Relaxed crystal structures

EuPSe3 (P21/c), relaxed in r2SCAN:
{"group": "P2_1/c", "cell": {"a": 6.972, "b": 7.807, "c": 11.822, "beta": 124.46}, "sites": [["Eu", "4e", 0.2118, 0.1137, 0.251], ["P", "4e", 0.1264, 0.6051, 0.0639], ["Se", "4e", 0.1, 0.1946, 0.9423], ["Se", "4e", 0.2785, 0.6956, 0.9548], ["Se", "4e", 0.3765, 0.0067, 0.7655]]}

KEuOs4P4 (P4/mmm), relaxed in r2SCAN:
{"group": "P4/mmm", "cell": {"a": 4.048, "c": 11.62}, "sites": [["Eu", "1a", 0, 0, 0], ["K", "1d", 0.5, 0.5, 0.5], ["Os", "4i", 0, 0.5, 0.2278], ["P", "2h", 0.5, 0.5, 0.1319], ["P", "2g", 0, 0, 0.3279]]}

NaEuOs4P4 (P4/mmm), relaxed in r2SCAN:
{"group": "P4/mmm", "cell": {"a": 4.057, "c": 10.142}, "sites": [["Eu", "1a", 0, 0, 0], ["Na", "1d", 0.5, 0.5, 0.5], ["Os", "4i", 0, 0.5, 0.2675], ["P", "2h", 0.5, 0.5, 0.1566], ["P", "2g", 0, 0, 0.3808]]}

NaEuIr4P4 (P4/mmm), relaxed in r2SCAN:
{"group": "P4/mmm", "cell": {"a": 3.949, "c": 10.868}, "sites": [["Eu", "1a", 0, 0, 0], ["Na", "1d", 0.5, 0.5, 0.5], ["Ir", "4i", 0, 0.5, 0.2687], ["P", "2h", 0.5, 0.5, 0.1483], ["P", "2g", 0, 0, 0.3856]]}

NaEuAu3P2 (R-3m), relaxed in r2SCAN:
{"group": "R-3m", "cell": {"a": 6.684, "c": 13.298}, "sites": [["Eu", "3a", 0, 0, 0], ["Na", "3b", 0, 0, 0.5], ["Au", "9e", 0.5, 0, 0], ["P", "6c", 0, 0, 0.2297]]}

NaCaAu3P2 (R-3m), no spin, relaxed in r2SCAN:
{"group": "R-3m", "cell": {"a": 6.616, "c": 13.075}, "sites": [["Ca", "3a", 0, 0, 0], ["Na", "3b", 0, 0, 0.5], ["Au", "9e", 0.5, 0, 0], ["P", "6c", 0, 0, 0.2255]]}

LiEuOs4P4 (P4/mmm), relaxed in r2SCAN:
{"group": "P4/mmm", "cell": {"a": 4.048, "c": 9.984}, "sites": [["Eu", "1a", 0, 0, 0], ["Li", "1d", 0.5, 0.5, 0.5], ["Os", "4i", 0, 0.5, 0.2764], ["P", "2h", 0.5, 0.5, 0.1622], ["P", "2g", 0, 0, 0.3884]]}

NaEuOs4P4 (Cmmm), relaxed in r2SCAN:
{"group": "Cmmm", "cell": {"a": 5.752, "b": 10.044, "c": 5.75}, "sites": [["Eu", "2a", 0, 0, 0], ["Na", "2c", 0.5, 0, 0.5], ["Os", "8m", 0.25, 0.25, 0.2514], ["P", "4i", 0, 0.3619, 0], ["P", "4j", 0, 0.1355, 0.5]]}
